Relaxed point defects in Cs2Mg3S4 (Ibam)

Each is one defect in a periodic cell, named by the atoms that it adds and removes. Nearby atoms may have rearranged, and its site needn't be the most stable one. Unless it was free, the lattice is the bulk crystal's, which may come from another functional.

Mg in place of one S atom (Cs12Mg19S23, charge -2), loosely relaxed in r2SCAN+rVV10:
54
Lattice="0 11.5217 0 9.0885 5.7609 -7.1013 -9.0885 5.7609 -7.1013" pbc="T T T"
S 1.699 9.855 -12.083
Mg 1.793 16.356 -12.073
S -1.6 18.971 -12.088
S -1.622 13.134 -11.971
Mg -0.056 8.836 -10.755
Mg -0.433 17.243 -10.756
Mg 2.912 19.549 -10.833
Mg -2.971 11.602 -10.674
Mg -2.943 14.749 -10.652
Mg 2.978 11.294 -10.564
Mg 0.158 14.34 -10.588
Mg 3.113 14.422 -10.622
Mg -3.123 20.033 -10.637
S 4.203 9.654 -9.26
S -1.66 10.019 -9.336
S -4.341 13.135 -9.348
S 1.134 18.72 -9.34
S -4.782 18.916 -9.274
S 4.853 15.617 -9.186
S 1.711 12.828 -9.15
S -1.493 15.749 -9.027
Cs -7.399 13.09 -7.472
Cs 1.625 15.924 -7.259
Cs -4.407 10.244 -7.241
Cs -1.664 7.108 -7.093
Cs 4.532 7.084 -7.061
Cs 1.376 10.005 -7.139
Cs 7.458 10.212 -7.142
Cs -1.324 12.888 -7.096
Cs 4.608 12.884 -7.099
Cs -4.489 15.886 -7.1
Cs 7.761 15.992 -7.111
Cs -7.544 7.305 -6.87
S -4.209 13.073 -5.01
S -1.315 4.199 -4.864
S 4.646 4.351 -4.869
S 1.366 7.297 -4.895
S -1.725 9.916 -4.94
S 4.404 10.039 -4.936
S 1.712 13.147 -4.947
S -4.553 6.941 -4.73
Mg 0.017 5.744 -3.553
Mg 3.071 8.46 -3.609
Mg 0.017 8.932 -3.595
Mg -3.091 11.449 -3.569
Mg 3.066 11.621 -3.609
Mg -3.063 3.124 -3.539
Mg 2.968 3.238 -3.543
Mg -2.982 8.295 -3.523
Mg -0.017 14.098 -3.519
S 1.698 10.111 -2.314
S -1.235 7.331 -2.179
S -1.724 13.01 -2.199
S 1.272 4.198 -2.141

Mg in place of one S atom (Cs12Mg19S23, charge -4), relaxed in r2SCAN+rVV10:
54
Lattice="0 11.5217 0 9.0885 5.7609 -7.1013 -9.0885 5.7609 -7.1013" pbc="T T T"
Mg 1.442 15.917 -12.553
S 1.622 10.152 -12.098
S -1.797 13.121 -11.971
S -1.447 18.966 -12.012
Mg 2.694 17.762 -10.974
Mg 0.144 8.892 -10.707
Mg 0.16 14.237 -10.735
Mg 3.045 14.747 -10.65
Mg -0.142 17.22 -10.663
Mg -3.039 20.042 -10.664
Mg 3.023 11.435 -10.581
Mg -3.05 11.6 -10.623
Mg -2.975 14.752 -10.597
S -4.739 18.901 -9.353
S -1.658 10.046 -9.329
S -4.389 13.132 -9.255
S 4.466 10.144 -9.093
S 1.733 12.983 -9.136
S 5.006 15.649 -9.107
S 1.206 18.886 -9.14
S -1.504 15.775 -9.037
Cs -7.505 13.232 -7.258
Cs 1.583 15.934 -7.27
Cs -7.551 7.055 -7.185
Cs 4.407 7.212 -7.213
Cs 1.469 10.133 -7.16
Cs -4.453 10.181 -7.153
Cs -1.66 7.146 -7.132
Cs 7.402 10.226 -7.117
Cs -1.365 12.905 -7.116
Cs 4.637 12.964 -7.053
Cs -4.501 15.878 -6.954
Cs 7.729 16.032 -6.98
S -1.385 4.222 -4.868
S 4.662 4.346 -4.897
S 1.374 7.312 -4.941
S -1.667 9.954 -4.94
S 4.387 10.007 -4.914
S 1.678 13.117 -4.944
S -4.573 7.152 -4.827
S -4.261 13.057 -4.828
Mg 2.985 3.223 -3.597
Mg 0.023 5.76 -3.593
Mg 3.066 8.409 -3.589
Mg 0.039 8.926 -3.609
Mg 3.066 11.595 -3.63
Mg -2.974 8.313 -3.516
Mg -2.966 11.479 -3.513
Mg -0.04 14.163 -3.55
Mg -3.164 3.196 -3.441
S 1.72 10.074 -2.329
S 1.308 4.232 -2.241
S -1.199 7.346 -2.198
S -1.684 13.077 -2.151

Mg in place of one S atom (Cs12Mg19S23, charge +3, atomic moments summing to 0.3 μB), loosely relaxed in r2SCAN+rVV10:
54
Lattice="0 11.5217 0 9.0885 5.7609 -7.1013 -9.0885 5.7609 -7.1013" pbc="T T T"
S -1.558 13.242 -12.206
S 1.737 9.972 -12.081
S -1.34 18.82 -12.048
Mg -2.954 11.612 -10.755
Mg -2.979 14.799 -10.773
Mg 0.054 8.927 -10.727
Mg 2.997 11.558 -10.734
Mg 3.046 19.891 -10.71
Mg -2.997 19.965 -10.629
Mg -0.261 17.414 -10.48
Mg 3.041 14.675 -10.421
Mg -0.203 13.677 -10.333
S 4.299 10.026 -9.372
S -1.566 10.109 -9.403
S -4.179 13.169 -9.367
S 1.348 18.766 -9.372
S -1.212 15.622 -9.285
S 1.743 13.068 -9.202
S 4.728 15.765 -9.229
S -4.623 18.825 -9.22
Cs -7.671 6.572 -7.345
Cs 6.984 10.297 -7.294
Cs -4.257 10.311 -7.244
Cs -7.368 13.132 -7.19
Cs 4.364 7.129 -7.137
Cs 1.442 10.099 -7.072
Cs -4.271 15.897 -7.094
Cs 7.484 15.851 -7.078
Cs -1.541 7.174 -7.027
Cs 4.493 13.044 -6.979
Cs -1.319 12.903 -6.876
Cs 1.589 15.931 -6.938
Mg -7.908 9.517 -6.391
S -5.016 7.575 -5.03
S 4.355 9.998 -5.003
S -1.704 9.97 -4.887
S -4.334 13.047 -4.93
S 4.676 4.278 -4.791
S 1.331 7.2 -4.803
S -1.246 4.203 -4.731
S 1.72 13.158 -4.693
Mg 3.115 8.323 -3.622
Mg -3.086 8.398 -3.582
Mg -3.052 3.129 -3.528
Mg 0.007 8.9 -3.541
Mg -3.03 11.524 -3.523
Mg 3.144 11.527 -3.542
Mg -0.037 5.784 -3.369
Mg -0.049 14.064 -3.36
Mg 3.067 3.164 -3.329
S 1.809 9.905 -2.273
S -1.394 7.368 -2.157
S -1.791 13.055 -2.078
S 1.274 4.126 -1.701

Mg in place of one S atom (Cs12Mg19S23, charge -1, atomic moments summing to 0.2 μB), relaxed in r2SCAN+rVV10:
54
Lattice="0 11.5217 0 9.0885 5.7609 -7.1013 -9.0885 5.7609 -7.1013" pbc="T T T"
S 1.716 9.898 -12.063
S -1.561 18.988 -12.12
S -1.636 13.133 -11.973
Mg 1.729 16.316 -12.035
Mg -0.052 8.866 -10.762
Mg -2.98 11.585 -10.664
Mg 3.2 14.474 -10.651
Mg -0.531 17.25 -10.744
Mg 2.966 19.725 -10.725
Mg -3.112 20.017 -10.65
Mg 3.013 11.371 -10.596
Mg 0.07 14.347 -10.596
Mg -2.99 14.717 -10.645
S 1.177 18.678 -9.46
S -1.661 10.001 -9.327
S 1.7 12.954 -9.272
S -4.357 13.103 -9.327
S -4.761 18.884 -9.288
S 4.25 9.77 -9.237
S 4.88 15.601 -9.18
S -1.497 15.73 -9.048
Cs -7.41 13.082 -7.365
Cs 1.387 10.064 -7.159
Cs -4.424 10.172 -7.203
Cs 7.413 10.185 -7.171
Cs 1.623 15.916 -7.24
Cs -1.627 7.11 -7.087
Cs 4.511 7.084 -7.073
Cs -1.365 12.881 -7.081
Cs 4.599 12.897 -7.089
Cs -4.469 15.875 -7.1
Cs 7.738 15.994 -7.123
Cs -7.556 7.213 -6.929
S -1.318 4.187 -4.866
S 4.655 4.334 -4.874
S 1.357 7.295 -4.922
S -1.706 9.928 -4.93
S 4.391 10.011 -4.943
S -4.308 13.041 -4.949
S 1.71 13.127 -4.942
S -4.531 6.998 -4.78
Mg 3.065 8.42 -3.609
Mg 0.035 8.929 -3.591
Mg -3.079 11.443 -3.551
Mg 3.064 11.59 -3.606
Mg -3.06 3.121 -3.539
Mg 2.981 3.217 -3.537
Mg 0.033 5.734 -3.549
Mg -2.936 8.283 -3.516
Mg -0.014 14.091 -3.517
S 1.721 10.066 -2.284
S -1.204 7.32 -2.166
S -1.733 13.017 -2.2
S 1.283 4.181 -2.128

Mg in place of one S atom (Cs12Mg19S23, charge -3, atomic moments summing to 0.2 μB), relaxed in r2SCAN+rVV10:
54
Lattice="0 11.5217 0 9.0885 5.7609 -7.1013 -9.0885 5.7609 -7.1013" pbc="T T T"
Mg 1.629 16.17 -12.293
S -1.726 13.118 -11.991
S -1.51 18.988 -11.995
S 1.809 21.249 -12.024
Mg 2.544 18.714 -11.21
Mg -3.046 11.616 -10.664
Mg 0.129 14.337 -10.727
Mg 3.105 14.523 -10.71
Mg 0.004 8.925 -10.647
Mg 3.079 11.254 -10.553
Mg -2.951 14.765 -10.629
Mg -0.215 17.31 -10.636
Mg -3.101 20.05 -10.632
S -1.709 10.077 -9.31
S 1.699 12.887 -9.283
S -4.367 13.151 -9.304
S -4.782 18.928 -9.289
S 4.889 15.611 -9.188
S 1.123 7.391 -9.098
S 4.493 10.045 -9.025
S -1.463 15.756 -9.041
Cs -7.472 13.049 -7.512
Cs 1.631 15.905 -7.326
Cs 4.419 7.172 -7.185
Cs -4.447 10.231 -7.156
Cs -1.677 7.123 -7.098
Cs 1.477 10.142 -7.112
Cs 7.485 10.2 -7.097
Cs -1.34 12.905 -7.116
Cs 4.655 12.933 -7.074
Cs -7.554 7.072 -6.966
Cs -4.457 15.852 -7.041
Cs 7.718 15.966 -7.047
S 1.698 13.138 -4.951
S -1.339 4.202 -4.865
S 4.641 4.348 -4.896
S 1.372 7.311 -4.904
S -1.706 9.935 -4.94
S 4.399 10.047 -4.904
S -4.177 13.122 -4.903
S -4.554 6.992 -4.805
Mg 2.968 3.238 -3.568
Mg 0.012 5.744 -3.579
Mg 3.068 8.458 -3.6
Mg 0.018 8.932 -3.6
Mg 3.062 11.622 -3.599
Mg -2.988 8.286 -3.542
Mg -3.044 11.469 -3.538
Mg -0.042 14.11 -3.532
Mg -3.107 3.197 -3.43
S 1.696 10.1 -2.307
S 1.275 4.197 -2.186
S -1.237 7.335 -2.198
S -1.697 13.018 -2.155

Mg in place of one Cs atom (Cs11Mg19S24, charge +1), relaxed in r2SCAN+rVV10:
54
Lattice="0 11.5217 0 9.0885 5.7609 -7.1013 -9.0885 5.7609 -7.1013" pbc="T T T"
S 1.304 15.526 -12.32
S 1.645 9.916 -12.07
S -1.832 13.047 -12.085
S -1.44 18.77 -11.97
Mg 2.93 11.533 -10.801
Mg -0.032 13.961 -10.802
Mg -0.007 17.203 -10.781
Mg -0.029 8.838 -10.684
Mg -3.043 11.504 -10.656
Mg -3.035 14.678 -10.659
Mg 2.956 14.701 -10.717
Mg 3.027 19.899 -10.71
Mg -3.101 19.862 -10.539
S 4.319 10.056 -9.406
S 1.698 13.067 -9.371
S -1.214 15.648 -9.385
S 4.69 15.674 -9.385
S 1.355 18.709 -9.41
S -1.686 9.941 -9.291
S -4.328 13.086 -9.273
S -4.964 7.428 -8.988
Cs -1.51 7.014 -7.106
Cs 4.396 7.106 -7.107
Mg -6.65 8.342 -7.106
Cs 1.469 10.11 -7.107
Cs 7.307 10.096 -7.108
Cs -4.235 10.486 -7.108
Cs -7.547 12.883 -7.108
Cs 4.654 12.924 -7.105
Cs -1.259 12.969 -7.106
Cs -4.538 15.884 -7.108
Cs 1.646 15.857 -7.105
Cs 7.848 16.045 -7.105
S -4.965 7.429 -5.228
S -1.688 9.94 -4.925
S -4.327 13.086 -4.943
S -1.212 4.124 -4.826
S 4.689 4.152 -4.829
S 1.353 7.187 -4.802
S 4.318 10.056 -4.811
S 1.699 13.067 -4.842
Mg -3.101 8.339 -3.676
Mg -3.034 3.154 -3.554
Mg -3.043 11.505 -3.559
Mg 2.956 3.178 -3.497
Mg 3.027 8.377 -3.507
Mg -0.03 8.841 -3.53
Mg -0.008 5.68 -3.434
Mg 2.931 11.533 -3.413
Mg -0.031 13.959 -3.409
S -1.439 7.249 -2.246
S 1.645 9.916 -2.146
S -1.832 13.044 -2.128
S 1.307 3.997 -1.887
